Relaxed structures from a DFT study of the aqueous cleavage of the Si-Si bond of SiH(SiH3)2-SiH3 (a cluster model of silicon) by acid hydrolysis with H3O⁺; 3 further explicit waters

They can include metastable forms and fragments. Learned potentials proposed many of the starting structures.

The reactants' complex (19 H, 4 O and 4 Si atoms, charge +1, singlet), relaxed in B3LYP-D4 in a continuum of water:
27
pbc="F F F"
Si 0.524 2.298 0.777
Si -1.132 0.926 -0.163
Si -0.574 0.39 -2.378
Si -3.194 2.048 -0.126
O 1.615 -2.045 0.765
O 0.801 -0.736 2.831
O -0.353 -2.884 -0.673
O 3.198 -0.575 -0.63
H 0.202 2.621 2.192
H 1.858 1.648 0.728
H 0.594 3.571 0.011
H -1.252 -0.326 0.636
H 0.778 -0.222 -2.46
H -1.559 -0.558 -2.963
H -0.573 1.631 -3.198
H -4.267 1.207 -0.72
H -3.584 2.394 1.266
H -3.095 3.306 -0.913
H 1.275 -1.521 1.574
H 0.821 -2.362 0.206
H 2.218 -1.446 0.195
H 1.016 -1.2 3.656
H -0.165 -0.635 2.842
H -0.402 -3.854 -0.686
H -1.213 -2.592 -0.33
H 3.744 -1.118 -1.221
H 2.718 0.032 -1.219

The products' complex (19 H, 4 O and 4 Si atoms, charge +1, singlet), relaxed in B3LYP-D4 in a continuum of water:
27
pbc="F F F"
Si 0.202 -2.973 1.675
Si 1.508 -1.117 1.07
Si 2.409 -1.335 -1.094
Si -1.327 -0.106 -2.289
O 0.835 2.546 -0.129
O 0.513 0.232 1.179
O -1.951 0.662 1.554
O -1.89 2.759 0.221
H 1.054 -4.191 1.66
H -0.913 -3.152 0.709
H -0.369 -2.8 3.037
H 2.637 -0.965 2.031
H 1.375 -1.78 -2.064
H 3.496 -2.35 -1.063
H 2.973 -0.041 -1.564
H -2.554 0.719 -2.4
H -0.146 0.78 -2.16
H -1.184 -0.945 -3.505
H -0.965 0.373 1.445
H 1.438 3.208 0.245
H -0.917 2.832 0.053
H 0.749 1.074 0.701
H -1.425 -0.98 -1.097
H -2.015 1.571 0.999
H -2.509 -0.008 1.119
H 1.112 2.434 -1.053
H -2.137 3.554 0.719
